K2NaLaF6 (P4/mcc)

This crystal was built from Rb2NaLaF6 (I4/m; itself a constructed crystal) by replacing Rb by K, then rearranging the Na and La atoms into a pattern of space group P4/mcc.

How was it computed?
HSE06: hybrid DFT (VASP), gave the structure
r2SCAN: meta-GGA DFT (VASP), relaxed for itself
PET-MAD-S 1.6: machine-learned potential, relaxed for itself

Computing times, on virtual CPUs of a shared Intel Xeon server
Method | k-points | One run
HSE06 (VASP) | 3×3×2 | 15 min on 16 CPUs
r2SCAN (VASP) | 4×4×3 | 3.4 min on 8 CPUs
SCAN (VASP) | 4×4×3 | 6.9 min on 6 CPUs
MS1 (VASP) | 4×4×3 | 3.8 min on 8 CPUs
RS-DDH (VASP) | 2×2×2 | 4.5 min on 16 CPUs
HSE06+BSE (VASP) | 3×3×2 | 11 min on 16 CPUs
PET-MAD-S 1.6 | n/a | under 1 s on 1 CPU
One run is the wall time to compute the 20-atom cell from scratch, at fixed geometry with those k-points, plus any analysis of its bands, orbitals and charges, which differs between methods. One run of RS-DDH (VASP) leaves out the run for its permittivity. Semilocal runs correct the energies, forces and stresses of HSE06 (VASP) for a coarse k-mesh, and a single run's time leaves them out. The time of a method with +BSE in its name includes its semilocal bands and screening, but not the run whose gap it borrows.

A machine-learned potential finds that this structure, once disturbed, distorts and gains at least 49 meV per atom. The HSE06 k-mesh is coarse, which can put its gap about 0.05 eV off.

What does the calculation predict?
Property | Method and value
Band gap (eV) | HSE06 gives 6.70, r2SCAN gives 5.58
Formation energy (eV/atom) | HSE06 gives −3.349, r2SCAN gives −3.474, PET-MAD-S 1.6 gives −3.470
Volume per atom (Å³) | HSE06 gives 18.43, r2SCAN gives 17.72, PET-MAD-S 1.6 gives 17.79
Harmonic-mean electron mass (m_e) | r2SCAN gives 0.579

In HSE06 the gap is direct in this ordered cell; the valence edge is mainly F p; the conduction edge is mainly K s and F s. The hybrid RS-DDH in the program VASP disagrees on the band gap, giving 9.54 eV.

What is known of its stability?
At 0 K, PET-MAD-S 1.6 finds it unstable, with imaginary vibration at the zone centre (down to 90i cm⁻¹). In HSE06 another ordering, of space group I4/m, lies 55 meV/atom lower.

Where are the atoms?
{"space_group": "P4/mcc (No. 124)", "abc_angstrom": [6.249, 6.249, 9.441], "angles": [90, 90, 90], "sites": [["F", "2a", 0, 0, 0.25], ["F", "2c", 0.5, 0.5, 0.25], ["F", "8m", 0.3349, 0.1765, 0], ["Na", "2b", 0, 0, 0], ["La", "2d", 0.5, 0.5, 0], ["K", "4f", 0, 0.5, 0.25]]}